Relaxed structures: Ir on InAlAs2(110)

The contact is strained to fit the semiconductor's face, in one or more orientations, and the learned potential PET-MAD chose the terminations. DFT then relaxed each cell, with the semiconductor's middle held.

A periodic cell with two interfaces (Al29As52In24Ir90), relaxed in r2SCAN:
195
Lattice="-8.3112 0 0 -4.1556 -11.8026 0 4.1309 5.7538 40.3111" pbc="T T T"
As -10.389 -10.455 1.039
As -6.233 -10.455 1.039
Al -8.311 -5.901 1.039
Al -4.156 -5.901 1.039
As -6.233 -4.554 1.039
As -2.078 -4.554 1.039
Al -4.156 0 1.039
Al 0 0 1.039
In -10.389 -8.852 3.117
In -6.233 -8.852 3.117
As -8.311 -7.249 3.117
As -4.156 -7.249 3.117
In -6.233 -2.951 3.117
In -2.078 -2.951 3.117
As -8.311 -1.348 3.117
As -4.156 -1.348 3.117
As -10.389 -10.455 5.194
As -6.233 -10.455 5.194
Al -8.311 -5.901 5.194
Al -4.156 -5.901 5.194
As -6.233 -4.554 5.194
As -2.078 -4.554 5.194
Al -4.156 0 5.194
Al 0 0 5.194
In -6.234 -8.814 7.25
In -10.39 -8.85 7.266
As -8.327 -7.231 7.276
As -4.141 -7.23 7.277
In -6.234 -2.916 7.252
As -8.339 -1.368 7.255
As -4.129 -1.368 7.253
In -2.078 -3.039 7.375
Al -8.451 -5.723 9.257
Al -4.017 -5.723 9.259
As -6.234 -4.579 9.283
As -6.235 1.307 9.344
As -2.08 1.25 9.251
Al -4.166 -0.062 9.353
Al 0.006 -0.061 9.355
As -2.078 -4.296 9.649
In -6.233 -8.782 11.087
As -8.284 -7.196 11.249
In -6.238 -2.889 11.243
In -10.389 -8.747 11.275
As -4.182 -7.195 11.252
As -4.093 -1.368 11.461
As -0.069 -1.364 11.467
In -2.079 -1.995 13.285
Al -7.91 -6.771 13.611
Al -4.559 -6.77 13.616
Al -7.672 -0.494 13.643
Al -4.792 -0.502 13.64
As -2.08 -5.111 13.666
As -6.232 -4.02 13.715
As -6.232 1.934 13.708
As -6.23 -9.28 13.752
Ir -6.238 -5.907 15.275
Ir -7.633 -8.306 15.518
Ir -4.83 -8.306 15.524
Ir -6.231 -1.219 15.53
Ir -10.387 -8.301 15.598
Ir -9.044 -5.912 15.575
Ir -3.42 -5.914 15.58
Ir -2.074 -3.551 15.563
Ir -7.626 -3.538 15.606
Ir -4.837 -3.538 15.605
Ir -3.45 -1.211 15.587
Ir -0.704 -1.208 15.588
Ir -2.077 1.112 15.64
Ir -4.826 1.151 15.566
Ir 0.675 1.153 15.572
Ir -8.99 -9.057 17.784
Ir -6.239 -9.077 17.811
Ir -3.478 -9.056 17.788
Ir -7.594 -6.713 17.752
Ir -4.876 -6.71 17.755
Ir -2.079 -6.712 17.799
Ir -6.238 -4.356 17.783
Ir -3.478 -4.349 17.798
Ir -0.686 -4.346 17.799
Ir -7.638 -1.993 17.798
Ir -4.829 -1.994 17.799
Ir -2.08 -1.996 17.837
Ir -6.236 0.354 17.793
Ir -3.467 0.355 17.804
Ir -0.691 0.357 17.809
Ir -9.006 -7.486 19.975
Ir -6.243 -7.496 19.982
Ir -3.481 -7.486 19.971
Ir -7.621 -5.134 19.974
Ir -4.866 -5.132 19.98
Ir -2.085 -5.126 20.025
Ir -6.241 -2.773 19.98
Ir -3.482 -2.778 20.014
Ir -0.694 -2.78 20.01
Ir -4.861 -0.416 20
Ir -2.087 -0.409 20.026
Ir 0.688 -0.42 20.002
Ir -6.243 1.934 20
Ir -3.485 1.95 19.982
Ir -0.689 1.951 19.982
Ir -7.619 -8.267 22.195
Ir -4.874 -8.266 22.198
Ir -2.092 -8.262 22.151
Ir -9.006 -5.916 22.21
Ir -6.247 -5.903 22.205
Ir -3.487 -5.915 22.208
Ir -7.645 -3.557 22.217
Ir -4.852 -3.555 22.217
Ir -2.091 -3.545 22.222
Ir -6.247 -1.21 22.192
Ir -3.464 -1.194 22.239
Ir -0.714 -1.191 22.235
Ir -4.838 1.172 22.191
Ir -2.094 1.166 22.204
Ir 0.66 1.17 22.193
Ir -6.252 0.375 24.329
Ir -7.624 -6.683 24.411
Ir -4.886 -6.685 24.412
Ir -2.099 -6.7 24.387
Ir -6.248 -4.328 24.399
Ir -3.49 -4.344 24.409
Ir -0.708 -4.34 24.407
Ir -7.642 -1.973 24.427
Ir -4.866 -1.971 24.429
Ir -3.494 0.394 24.423
Ir -0.704 0.396 24.42
Ir -4.869 2.759 24.368
Ir -2.099 2.76 24.396
Ir 0.672 2.757 24.368
Ir -2.097 -1.938 24.486
Ir 2.055 1.928 26.527
Ir -9.045 -7.498 26.62
Ir -3.472 -7.5 26.624
Ir -2.104 -5.151 26.561
Ir -6.255 -2.777 26.626
Ir -4.885 -0.404 26.614
Ir 0.683 -0.407 26.612
Ir -3.486 1.987 26.577
Ir -0.72 1.984 26.575
Ir -6.256 -7.496 26.723
Ir -7.662 -5.119 26.663
Ir -4.852 -5.123 26.671
Ir -3.485 -2.776 26.72
Ir -0.718 -2.773 26.719
Ir -2.105 -0.372 26.963
Al 2.055 3.405 28.444
As -6.259 -4.328 28.53
As -2.1 -3.765 28.491
As -6.259 0.445 28.482
As -2.103 1.591 28.508
Al -7.776 -6.772 28.576
Al -4.739 -6.777 28.58
Al -3.786 -1.192 28.61
Al -0.42 -1.187 28.608
In -6.254 -3.095 30.926
In 2.057 2.837 30.945
As -8.286 -7.297 30.976
As -4.224 -7.301 30.98
As -4.146 -1.531 31.005
As -0.051 -1.531 31.003
In -2.1 2.843 31.006
In -2.098 -3.152 31.141
As -6.257 -4.64 33.037
Al -4.188 -0.127 33.048
Al -0.013 -0.128 33.047
As -2.1 1.185 33.019
As 2.055 1.232 32.998
Al -8.265 -6.041 33.057
Al -4.249 -6.041 33.058
As -2.101 -4.808 33.099
In -6.258 -3.098 35.117
In -2.102 -3.098 35.117
As -4.18 -1.495 35.117
As -0.025 -1.495 35.117
In -2.102 2.803 35.117
In 2.053 2.803 35.117
As -4.18 4.406 35.117
As -0.025 4.406 35.117
Al -8.336 -6.049 37.194
Al -4.18 -6.049 37.194
As -6.258 -4.701 37.194
As -2.103 -4.701 37.194
Al -4.18 -0.148 37.194
Al -0.025 -0.148 37.194
As -2.103 1.2 37.194
As 2.053 1.2 37.194
In -6.258 -3.098 39.272
In -2.103 -3.098 39.272
As -4.18 -1.495 39.272
As -0.025 -1.495 39.272
In -2.103 2.803 39.272
In 2.053 2.803 39.272
As -4.18 4.406 39.272
As -0.025 4.406 39.272

A periodic cell with two interfaces (Al22As40In18Ir69), relaxed in r2SCAN:
149
Lattice="0 5.9013 0 -12.4669 0 0 -5.1902 0.5971 40.3381" pbc="T T T"
As -10.389 1.348 1.039
As -6.233 1.348 1.039
As -2.078 1.348 1.039
Al -12.467 5.901 1.039
Al -8.311 5.901 1.039
Al -4.156 5.901 1.039
In -10.389 2.951 3.117
In -6.233 2.951 3.117
In -2.078 2.951 3.117
As -12.467 4.554 3.117
As -8.311 4.554 3.117
As -4.156 4.554 3.117
As -10.389 1.348 5.195
As -6.233 1.348 5.195
As -2.078 1.348 5.195
Al -12.467 5.901 5.195
Al -8.311 5.901 5.195
Al -4.156 5.901 5.195
In -6.185 2.997 7.243
As -8.32 4.53 7.247
In -10.434 2.977 7.259
As -12.527 4.556 7.278
As -4.091 4.554 7.265
In -2.088 2.845 7.381
As -6.151 1.226 9.196
As -10.435 1.282 9.292
Al -8.282 5.934 9.274
Al -3.969 5.922 9.346
Al -12.665 6.027 9.292
As -2.107 1.582 9.666
In -6.122 2.873 11.135
In -10.486 3.12 11.095
As -8.236 4.48 11.249
As -12.449 4.81 11.441
As -4.166 4.562 11.463
In -1.969 3.855 13.031
Al -7.795 4.497 13.649
Al -5.016 5.328 13.647
As -2.568 0.869 13.721
As -6.452 1.955 13.701
As -10.411 2.814 13.729
Al -11.691 5.564 13.659
Ir -4.567 1.365 15.22
Ir -8.433 2.608 15.188
Ir -12.093 3.693 15.321
Ir -5.892 3.729 15.321
Ir -7.106 6.103 15.303
Ir -10.855 1.222 15.385
Ir -2.094 2.556 15.397
Ir -3.349 4.872 15.424
Ir -13.341 6.047 15.426
Al -9.598 4.957 15.544
Ir -8.945 0.787 17.285
Ir -2.766 0.757 17.292
Ir -12.717 1.927 17.285
Ir -6.492 1.954 17.279
Ir -10.214 3.119 17.256
Ir -3.979 3.118 17.283
Ir -13.913 4.294 17.298
Ir -7.713 4.309 17.266
Ir -11.497 5.451 17.329
Ir -5.234 5.49 17.259
Ir -10.836 1.338 19.196
Ir -4.62 1.349 19.196
Ir -14.589 2.532 19.182
Ir -8.333 2.538 19.211
Ir -12.089 3.676 19.217
Ir -5.822 3.725 19.196
Ir -9.569 4.895 19.189
Ir -3.376 4.887 19.206
Ir -13.344 6.075 19.239
Ir -7.097 6.068 19.17
Ir -8.957 0.758 21.145
Ir -2.742 0.753 21.115
Ir -6.475 1.941 21.131
Ir -10.216 3.124 21.118
Ir -3.991 3.108 21.141
Ir -13.971 4.298 21.14
Ir -7.714 4.299 21.122
Ir -11.447 5.487 21.115
Ir -12.714 1.939 21.156
Ir -5.234 5.478 21.165
Ir -12.094 3.726 23.032
Ir -10.83 1.349 23.056
Ir -4.606 1.353 23.086
Ir -14.604 2.522 23.051
Ir -8.331 2.539 23.079
Ir -5.869 3.691 23.094
Ir -9.589 4.88 23.086
Ir -3.373 4.894 23.072
Ir -13.343 6.071 23.083
Ir -7.092 6.062 23.093
Ir -12.692 1.968 24.936
Ir -15.216 0.737 24.986
Ir -8.981 0.769 24.966
Ir -6.478 1.933 25.032
Ir -10.231 3.087 24.957
Ir -3.972 3.13 24.985
Ir -13.952 4.282 24.957
Ir -7.684 4.326 25.046
Ir -11.458 5.487 24.974
Ir -5.234 5.459 24.996
Ir -9.594 4.89 26.801
Ir -13.324 6.081 26.766
Ir -4.576 1.326 26.853
Ir -14.522 2.522 26.908
Ir -8.41 2.534 26.902
Ir -12.102 3.725 26.93
Ir -15.809 4.903 27.018
Ir -10.854 1.307 27.12
Ir -5.856 3.676 27.085
Ir -7.115 6.073 27.114
As -3.815 2.952 28.509
As -10.249 3.248 28.481
Al -13.851 4.586 28.544
As -12.82 1.717 28.581
Al -5.195 5.578 28.614
As -6.86 2.142 28.702
Al -9.111 6.321 28.677
In -11.291 3.604 30.997
In -7.321 3.621 31.008
As -13.544 4.958 30.966
As -9.3 5.38 31.002
In -15.726 3.493 31.149
As -5.22 5.203 31.051
Al -13.49 0.533 33.001
As -11.417 1.931 33.019
Al -5.241 0.608 33.105
Al -9.316 0.654 33.126
As -15.587 1.838 33.106
As -7.269 1.996 33.064
In -15.579 3.548 35.144
In -11.424 3.548 35.144
In -7.268 3.548 35.144
As -13.502 5.151 35.144
As -9.346 5.151 35.144
As -5.19 5.151 35.144
Al -13.502 0.597 37.221
Al -9.346 0.597 37.221
Al -5.19 0.597 37.221
As -15.579 1.945 37.221
As -11.424 1.945 37.221
As -7.268 1.945 37.221
In -15.579 3.548 39.299
In -11.424 3.548 39.299
In -7.268 3.548 39.299
As -13.502 5.151 39.299
As -9.346 5.151 39.299
As -5.19 5.151 39.299

A periodic cell with two interfaces (Al29As52In25Ir89), relaxed in r2SCAN:
195
Lattice="8.3112 0 0 0 11.8026 0 -0.4522 4.2869 39.6676" pbc="T T T"
As 2.078 1.348 1.039
As 6.233 1.348 1.039
Al 0 5.901 1.039
Al 4.156 5.901 1.039
As 2.078 7.249 1.039
As 6.233 7.249 1.039
Al 0 11.803 1.039
Al 4.156 11.803 1.039
In 2.078 2.951 3.117
In 6.233 2.951 3.117
As 0 4.554 3.117
As 4.156 4.554 3.117
In 2.078 8.852 3.117
In 6.233 8.852 3.117
As 0 10.455 3.117
As 4.156 10.455 3.117
As 2.078 1.348 5.194
As 6.233 1.348 5.194
Al 0 5.901 5.194
Al 4.156 5.901 5.194
As 2.078 7.249 5.194
As 6.233 7.249 5.194
Al 0 11.803 5.194
Al 4.156 11.803 5.194
As -0.013 4.529 7.212
As -0.048 10.405 7.239
As 4.145 10.388 7.182
In 2.079 2.97 7.284
In 6.213 2.954 7.318
As 4.153 4.6 7.331
In 6.21 8.776 7.294
In 2.043 8.821 7.36
Al 4.124 11.823 9.16
As 2.015 1.305 9.312
Al -0.005 5.806 9.297
Al -0.088 11.745 9.298
As 6.181 1.37 9.429
As 6.292 7.266 9.444
Al 4.166 5.913 9.477
As 2.036 7.209 9.53
As 4.067 10.323 11.049
In 6.626 9.441 11.106
As -0.049 4.288 11.221
As 3.897 4.408 11.483
In 1.914 2.554 11.688
In 1.17 10.765 11.703
In 6.144 2.712 11.775
In 1.422 7.737 12.096
As 5.594 6.958 12.848
As 4.218 12.074 12.757
Ir 5.404 4.66 13.588
Al -0.092 4.875 13.621
Al 2.738 5.024 13.634
As 7.731 12.712 13.624
Al 7.602 8.768 13.721
Ir 1.956 12.477 13.654
As 3.351 8.821 13.774
Ir 1.329 6.812 14.677
Ir 1.597 3.058 14.81
Ir 4.139 10.834 14.844
Ir 7.106 2.927 14.886
Ir 6.89 6.721 14.893
Ir 4.163 6.833 14.865
Ir 6.892 10.805 14.91
As 4.226 2.88 15.036
Al 1.271 10.642 15.095
Ir 0.101 12.74 16.125
Ir -0.054 8.773 16.197
Ir 2.747 8.816 16.187
Ir 5.528 8.852 16.214
Ir 5.547 12.795 16.163
Ir 5.569 4.84 16.276
Ir 0.073 4.892 16.252
Ir 2.751 4.96 16.28
Ir 2.792 12.743 16.281
Ir 1.422 2.908 17.539
Ir 1.384 6.899 17.525
Ir 6.94 10.786 17.545
Ir 4.172 2.935 17.578
Ir 6.972 2.927 17.561
Ir 4.179 6.83 17.582
Ir 6.922 6.834 17.59
Ir 1.422 10.768 17.61
Ir 4.171 10.801 17.552
Ir 0.024 4.885 18.929
Ir 2.78 4.891 18.949
Ir 5.562 4.877 18.919
Ir 0.021 8.812 18.905
Ir 2.798 8.814 18.923
Ir 5.552 8.848 18.905
Ir 2.776 12.736 18.936
Ir 5.561 12.748 18.895
Ir 0.01 12.759 18.878
Ir 1.401 2.915 20.243
Ir 1.406 6.864 20.245
Ir 4.167 2.916 20.271
Ir 6.941 2.921 20.252
Ir 4.186 6.856 20.257
Ir 6.941 6.856 20.278
Ir 1.393 10.777 20.294
Ir 4.17 10.795 20.274
Ir 6.946 10.796 20.253
Ir 0.016 4.9 21.592
Ir 2.787 4.88 21.572
Ir 5.561 4.892 21.601
Ir 0.019 8.82 21.569
Ir 2.793 8.821 21.616
Ir 5.566 8.837 21.562
Ir 0.012 12.753 21.587
Ir 2.773 12.768 21.611
Ir 5.57 12.755 21.584
Ir 4.181 2.9 22.917
Ir 6.95 2.921 22.908
Ir 1.393 6.854 22.925
Ir 4.185 6.856 22.927
Ir 1.399 10.778 22.946
Ir 4.181 10.8 22.95
Ir 1.38 2.932 22.969
Ir 6.939 6.845 22.976
Ir 6.936 10.792 22.982
Ir 2.782 4.86 24.242
Ir 0.023 4.874 24.314
Ir 5.521 4.863 24.28
Ir -0.015 8.841 24.272
Ir 2.781 8.835 24.29
Ir 5.589 8.844 24.264
Ir 5.573 12.734 24.309
Ir 0.017 12.753 24.276
Ir 2.774 12.768 24.265
Ir 4.185 2.858 25.566
Ir 6.953 2.899 25.577
Ir 1.425 6.839 25.565
Ir 4.12 6.872 25.597
Ir 1.423 10.854 25.643
Ir 4.148 10.853 25.619
Ir 1.44 2.956 25.691
Ir 6.867 6.927 25.779
Ir 7.019 10.749 25.815
Al 2.901 4.992 26.781
Al 0.123 8.566 26.788
Al 5.279 8.798 26.769
Ir 5.449 4.775 26.913
Ir 2.734 8.831 26.921
Ir 0.023 4.954 26.999
Ir 0.105 12.819 26.958
Ir 2.818 12.818 26.968
Ir 5.61 12.848 27.192
Al 7.069 14.804 28.098
As 6.682 6.322 28.175
Ir 0.346 10.433 28.244
As 6.242 10.697 28.2
Al 4.169 14.783 28.156
As 2.817 10.744 28.37
Ir 1.468 14.675 28.511
As 1.629 5.323 28.774
In 1.041 12.456 30.008
In 5.525 12.946 30.051
As 3.786 8.885 30.296
As -0.141 9.056 30.308
As 3.286 14.457 30.445
As 7.748 14.584 30.45
In 1.749 7.296 30.542
In 6.026 7.56 30.491
Al 3.653 4.243 32.337
As 5.754 5.652 32.313
As 5.786 11.537 32.317
Al 7.816 4.281 32.404
Al 3.725 10.159 32.402
Al 7.923 10.238 32.45
As 1.67 11.543 32.408
As 1.598 5.582 32.481
In 1.626 7.237 34.473
In 5.781 7.237 34.473
As 3.703 8.84 34.473
As 7.859 8.84 34.473
In 1.626 13.139 34.473
In 5.781 13.139 34.473
As 3.703 14.742 34.473
As 7.859 14.742 34.473
Al 3.703 4.287 36.551
Al 7.859 4.287 36.551
As 1.626 5.635 36.551
As 5.781 5.635 36.551
Al 3.703 10.188 36.551
Al 7.859 10.188 36.551
As 1.626 11.536 36.551
As 5.781 11.536 36.551
In 1.626 7.237 38.629
In 5.781 7.237 38.629
As 3.703 8.84 38.629
As 7.859 8.84 38.629
In 1.626 13.139 38.629
In 5.781 13.139 38.629
As 3.703 14.742 38.629
As 7.859 14.742 38.629

A periodic cell with two interfaces (Al29As52In24Ir92), relaxed in r2SCAN:
197
Lattice="8.3112 0 0 0 11.8026 0 2.2546 5.2197 40.1108" pbc="T T T"
As 2.078 1.348 1.039
As 6.233 1.348 1.039
Al 4.156 5.901 1.039
Al 8.311 5.901 1.039
As 2.078 7.249 1.039
As 6.233 7.249 1.039
Al 4.156 11.803 1.039
Al 8.311 11.803 1.039
In 2.078 2.951 3.117
In 6.233 2.951 3.117
As 4.156 4.554 3.117
As 8.311 4.554 3.117
In 2.078 8.852 3.117
In 6.233 8.852 3.117
As 4.156 10.455 3.117
As 8.311 10.455 3.117
As 2.078 1.348 5.194
As 6.233 1.348 5.194
Al 4.156 5.901 5.194
Al 8.311 5.901 5.194
As 2.078 7.249 5.194
As 6.233 7.249 5.194
Al 4.156 11.803 5.194
Al 8.311 11.803 5.194
In 2.118 2.993 7.218
As 4.101 10.408 7.238
In 6.266 2.957 7.277
As 4.204 4.579 7.301
As 8.328 4.584 7.297
In 2.026 8.799 7.31
In 6.204 8.868 7.259
As 8.29 10.449 7.279
As 2.171 1.306 9.224
As 6.245 1.347 9.338
Al 4.279 11.73 9.303
Al 8.383 11.838 9.339
Al 4.155 5.888 9.418
Al 8.169 5.92 9.406
As 2.047 7.181 9.417
As 6.176 7.338 9.4
In 1.633 3.23 10.857
As 7.699 4.486 11.34
In 2.438 8.956 11.304
As 8.703 10.563 11.41
In 5.65 2.745 11.524
In 6.654 8.908 11.46
As 4.487 10.614 11.54
As 3.606 4.764 11.595
As 1.488 2.133 13.235
As 7.317 13.067 13.199
Ir 3.959 3.014 13.654
As 6.568 7.06 13.826
Al 4.622 12.241 13.815
Al 7.709 4.459 13.87
Al 3.019 5.56 13.903
As 2.091 8.203 13.905
Al 0.989 10.986 13.906
Al 5.623 9.661 14.017
Ir 6.229 2.465 15.042
Ir 1.595 3.706 15.045
Ir 9.028 6.352 15.024
Ir 4.339 7.616 15
Ir 7.012 11.552 15.024
Ir 5.314 4.975 15.055
Ir 8.003 8.963 15.055
Ir 3.372 10.251 15.081
Ir 2.495 12.831 15.068
Ir 3.935 3.053 16.394
Ir 7.631 4.367 16.421
Ir 2.959 5.667 16.447
Ir 6.63 6.973 16.44
Ir 1.073 10.927 16.433
Ir 4.789 12.213 16.448
Ir 2.036 8.31 16.489
Ir 5.729 9.579 16.486
Ir 8.478 13.54 16.45
Ir 6.199 2.387 17.743
Ir 2.503 12.897 17.748
Ir 1.568 3.698 17.756
Ir 5.262 5.009 17.752
Ir 8.961 6.332 17.764
Ir 4.336 7.63 17.776
Ir 8.033 8.941 17.779
Ir 3.414 10.263 17.782
Ir 7.101 11.565 17.756
Ir 3.875 3.043 19.095
Ir 7.588 4.363 19.127
Ir 2.944 5.652 19.133
Ir 6.634 6.978 19.109
Ir 2.038 8.295 19.124
Ir 5.735 9.609 19.149
Ir 1.105 10.922 19.118
Ir 4.796 12.233 19.126
Ir 8.502 13.526 19.108
Ir 5.272 5.006 20.423
Ir 1.577 3.696 20.466
Ir 8.966 6.326 20.451
Ir 4.341 7.631 20.457
Ir 8.043 8.946 20.465
Ir 3.416 10.267 20.466
Ir 7.1 11.578 20.466
Ir 2.494 12.883 20.473
Ir 6.192 14.205 20.455
Ir 3.895 3.05 21.799
Ir 7.572 4.358 21.777
Ir 2.952 5.665 21.801
Ir 6.651 6.976 21.801
Ir 2.045 8.299 21.791
Ir 5.732 9.607 21.808
Ir 9.409 10.912 21.777
Ir 4.8 12.229 21.782
Ir 8.496 13.545 21.792
Ir 1.567 3.702 23.135
Ir 5.26 5.018 23.108
Ir 8.958 6.309 23.142
Ir 4.349 7.629 23.138
Ir 3.414 10.26 23.132
Ir 7.117 11.578 23.13
Ir 2.486 12.897 23.146
Ir 8.035 8.95 23.153
Ir 6.183 14.19 23.155
Ir 7.542 4.353 24.495
Ir 2.927 5.673 24.477
Ir 6.659 6.97 24.478
Ir 2.045 8.304 24.455
Ir 5.726 9.593 24.48
Ir 9.432 10.912 24.472
Ir 4.805 12.233 24.462
Ir 8.507 13.537 24.529
Ir 3.893 14.842 24.48
Ir 1.603 3.72 25.835
Ir 5.212 5.042 25.809
Ir 8.953 6.307 25.8
Ir 4.343 7.649 25.828
Ir 3.423 10.29 25.799
Ir 7.119 11.527 25.812
Ir 2.479 12.898 25.807
Ir 6.233 14.151 25.837
Ir 8.016 8.939 25.876
Al 7.417 4.282 27.1
Ir 6.712 6.963 27.147
Ir 2.014 8.364 27.1
Ir 5.711 9.614 27.13
Ir 9.38 10.917 27.131
Ir 2.909 5.709 27.23
Ir 4.829 12.148 27.175
Ir 8.535 13.687 27.211
Ir 3.945 14.844 27.176
Al 3.29 10.285 28.325
As 8.967 6.796 28.35
As 4.6 7.173 28.443
Al 6.987 11.484 28.445
Al 1.861 15.439 28.395
Ir 5.368 4.866 28.45
Ir 6.232 14.061 28.64
As 9.576 12.355 29.022
As 3.783 13.226 28.993
As 5.965 4.062 30.625
In 8.754 8.326 30.624
As 6.67 9.935 30.592
In 7.975 13.857 30.719
As 2.582 9.851 30.761
In 4.635 8.274 30.906
As 10 15.611 30.881
In 3.958 14.389 31.371
As 8.459 6.689 32.743
Al 6.454 5.224 32.82
Al 2.14 5.261 32.817
As 4.337 6.51 32.813
Al 6.523 11.046 32.814
Al 2.323 11.129 32.842
As 4.416 12.389 32.934
As 8.509 12.441 32.873
In 4.332 8.17 34.916
In 8.488 8.17 34.916
As 2.255 9.773 34.916
As 6.41 9.773 34.916
In 4.332 14.072 34.916
In 8.488 14.072 34.916
As 2.255 15.675 34.916
As 6.41 15.675 34.916
Al 2.255 5.22 36.994
Al 6.41 5.22 36.994
As 4.332 6.567 36.994
As 8.488 6.567 36.994
Al 2.255 11.121 36.994
Al 6.41 11.121 36.994
As 4.332 12.469 36.994
As 8.488 12.469 36.994
In 4.332 8.17 39.072
In 8.488 8.17 39.072
As 2.255 9.773 39.072
As 6.41 9.773 39.072
In 4.332 14.072 39.072
In 8.488 14.072 39.072
As 2.255 15.675 39.072
As 6.41 15.675 39.072
